Relaxed surfaces of NOY2BrSe3Mg3 (P21/m)

Miller indices refer to the conventional cell with roughly a = 6.7 Å, b = 3.9 Å, c = 16.4 Å, beta = 90.3°. A slab's termination, or an adsorbate's site, needn't be the most stable one. Unless it was free, the lattice is the bulk crystal's, which may come from another functional.

A (11-3) slab with H added as an adsorbate (6 Br, 1 H, 18 Mg, 6 N, 6 O, 18 Se and 12 Y atoms), relaxed in RPBE with the first 42 atoms held:
67
Lattice="7.8377 0 0 2.0154 19.9918 0 0 0 23.1304" pbc="T T F"
Br 1.28 7.886 6.395
N 4.877 3.752 6.677
O 0.871 3.785 6.759
Se 5.308 7.556 6.799
Se 4.879 11.56 6.872
Mg 6.976 9.555 6.986
Mg 3.409 9.244 7.212
Se 8.762 11.608 7.177
Br 8.658 19.39 7.152
Y 2.928 4.643 7.258
Y 6.737 4.688 7.251
Mg 2.885 13.441 7.449
Mg 6.921 13.43 7.514
Se 4.986 15.342 7.495
Se 8.868 15.527 7.462
Se 4.779 19.265 7.728
Y 4.814 1.983 7.815
Mg 3.095 17.241 7.821
Mg 6.742 17.409 7.768
Y 0.98 1.97 7.965
N 2.88 2.78 8.605
O 6.798 2.814 8.678
N 2.96 5.726 9.284
O 6.834 5.662 9.321
Mg 4.842 11.38 9.505
Se 3.115 9.437 9.799
Br 6.95 9.443 9.752
Y 4.87 6.661 9.869
Mg 1.173 11.264 10.031
Y 0.997 6.537 10.052
Se 2.993 13.281 10.141
Se 6.833 13.15 10.211
Mg 8.8 15.219 10.259
Mg 4.973 15.174 10.371
Se 6.94 17.244 10.42
Se 2.943 17.113 10.49
Y 2.923 3.865 10.578
Mg 4.762 19.13 10.599
Se 0.805 0.965 10.831
Y 6.888 3.741 10.761
Br 4.808 0.959 10.878
Mg 8.931 19.014 11.125
N 0.955 4.71 11.344
O 4.93 4.753 11.322
O 5.058 7.545 11.998
N 1.002 7.602 12.078
Y 2.961 8.451 12.631
Y 6.978 8.524 12.811
Mg 2.792 13.185 12.82
Se 8.897 11.076 12.906
Mg 7.044 13.108 12.867
Mg 6.786 17.035 13.143
Se 4.926 14.871 13.199
Se 8.805 15.085 13.161
Mg 3.046 16.974 13.211
Y 1.047 5.707 13.349
Y 4.988 5.673 13.347
Mg 0.697 1.064 13.42
Se 4.916 18.971 13.501
Mg 4.929 0.904 13.632
Br 4.962 10.731 13.589
Se 6.643 2.926 13.811
O 3.069 6.566 13.809
Se 8.825 18.882 13.772
Br 2.809 2.853 14.009
N 6.883 6.728 14.154
H 6.88 6.726 15.185

A (11-3) slab (6 Br, 18 Mg, 6 N, 6 O, 18 Se and 12 Y atoms), relaxed in RPBE with the first 42 atoms held:
66
Lattice="7.8377 0 0 2.0154 19.9918 0 0 0 23.1304" pbc="T T F"
Br 1.28 7.886 6.395
N 4.877 3.752 6.677
O 0.871 3.785 6.759
Se 5.308 7.556 6.799
Se 4.879 11.56 6.872
Mg 6.976 9.555 6.986
Mg 3.409 9.244 7.212
Se 8.762 11.608 7.177
Br 8.658 19.39 7.152
Y 2.928 4.643 7.258
Y 6.737 4.688 7.251
Mg 2.885 13.441 7.449
Mg 6.921 13.43 7.514
Se 4.986 15.342 7.495
Se 8.868 15.527 7.462
Se 4.779 19.265 7.728
Y 4.814 1.983 7.815
Mg 3.095 17.241 7.821
Mg 6.742 17.409 7.768
Y 0.98 1.97 7.965
N 2.88 2.78 8.605
O 6.798 2.814 8.678
N 2.96 5.726 9.284
O 6.834 5.662 9.321
Mg 4.842 11.38 9.505
Se 3.115 9.437 9.799
Br 6.95 9.443 9.752
Y 4.87 6.661 9.869
Mg 1.173 11.264 10.031
Y 0.997 6.537 10.052
Se 2.993 13.281 10.141
Se 6.833 13.15 10.211
Mg 8.8 15.219 10.259
Mg 4.973 15.174 10.371
Se 6.94 17.244 10.42
Se 2.943 17.113 10.49
Y 2.923 3.865 10.578
Mg 4.762 19.13 10.599
Se 0.805 0.965 10.831
Y 6.888 3.741 10.761
Br 4.808 0.959 10.878
Mg 8.931 19.014 11.125
N 0.961 4.676 11.347
O 4.925 4.743 11.31
N 1.042 7.621 12.027
O 4.962 7.59 11.953
Y 2.943 8.433 12.666
Y 6.947 8.42 12.817
Mg 2.843 13.143 12.81
Se 1.147 11.128 12.903
Mg 7.028 12.992 12.862
Se 8.792 15.051 13.136
Mg 6.855 16.959 13.117
Se 4.905 14.865 13.168
Mg 3.052 16.955 13.182
Mg 0.505 1.159 13.418
Y 5.023 5.716 13.38
Y 0.994 5.76 13.372
Br 5.102 11.008 13.476
Se 5.018 18.782 13.452
Mg 4.777 0.848 13.646
Se 6.446 2.846 13.832
Se 8.897 18.834 13.759
O 3.051 6.619 13.871
N 6.883 6.65 13.955
Br 2.636 2.514 14.241
